Relaxed surfaces of LaNi2Si2 (I4/mmm)

Miller indices refer to the conventional cell with roughly a = 4.1 Å, c = 9.7 Å. A slab's termination, or an adsorbate's site, needn't be the most stable one. Unless it was free, the lattice is the bulk crystal's, which may come from another functional.

A (103) slab with CO added as an adsorbate (1 C, 6 La, 12 Ni, 1 O and 12 Si atoms), relaxed in RPBE with the first 16 atoms held:
32
Lattice="2.0736 7.9116 0 -8.2944 0 0 0 0 22.046" pbc="T T F"
Ni -6.221 1.436 6.976
Ni -2.074 1.436 6.976
Si -4.147 7.08 7.119
Si 0 7.08 7.119
La -6.221 4.751 7.195
La -2.074 4.751 7.195
Si -4.147 2.321 7.449
Si 0 2.321 7.449
Ni -6.221 7.87 7.783
Ni -2.074 7.87 7.783
Ni -4.147 6.105 9.242
Ni 0 6.105 9.242
Si -4.147 3.804 9.513
Si 0 3.804 9.513
La -6.221 1.39 9.773
La -2.074 1.39 9.773
Si -6.216 6.889 10.038
Si -2.078 6.912 10.032
Ni -6.219 4.572 10.34
Ni -2.074 4.615 10.279
Ni -4.167 2.825 11.735
Ni 0.017 2.825 11.736
Si -4.17 0.485 12.071
Si 0.022 0.483 12.067
Si -2.078 3.609 12.377
La -4.153 5.974 12.382
La 0.003 5.958 12.354
Ni -2.073 1.349 12.542
Si -6.22 3.578 12.461
Ni -6.224 1.302 12.917
C -6.226 1.086 14.687
O -6.231 0.928 15.841

A (103) slab (6 La, 12 Ni and 12 Si atoms), relaxed in RPBE with the first 16 atoms held:
30
Lattice="2.0736 7.9116 0 -8.2944 0 0 0 0 22.046" pbc="T T F"
Ni -6.221 1.436 6.976
Ni -2.074 1.436 6.976
Si -4.147 7.08 7.119
Si 0 7.08 7.119
La -6.221 4.751 7.195
La -2.074 4.751 7.195
Si -4.147 2.321 7.449
Si 0 2.321 7.449
Ni -6.221 7.87 7.783
Ni -2.074 7.87 7.783
Ni -4.147 6.105 9.242
Ni 0 6.105 9.242
Si -4.147 3.804 9.513
Si 0 3.804 9.513
La -6.221 1.39 9.773
La -2.074 1.39 9.773
Si -6.221 6.891 10.034
Si -2.074 6.891 10.033
Ni -6.22 4.591 10.301
Ni -2.073 4.589 10.307
Ni -4.149 2.827 11.76
Ni -0.001 2.827 11.76
Si -4.148 0.466 12.097
Si 0 0.465 12.097
Si -6.223 3.618 12.425
Si -2.076 3.617 12.427
La -4.149 5.951 12.351
La -0.001 5.95 12.351
Ni -6.222 1.351 12.57
Ni -2.075 1.351 12.571
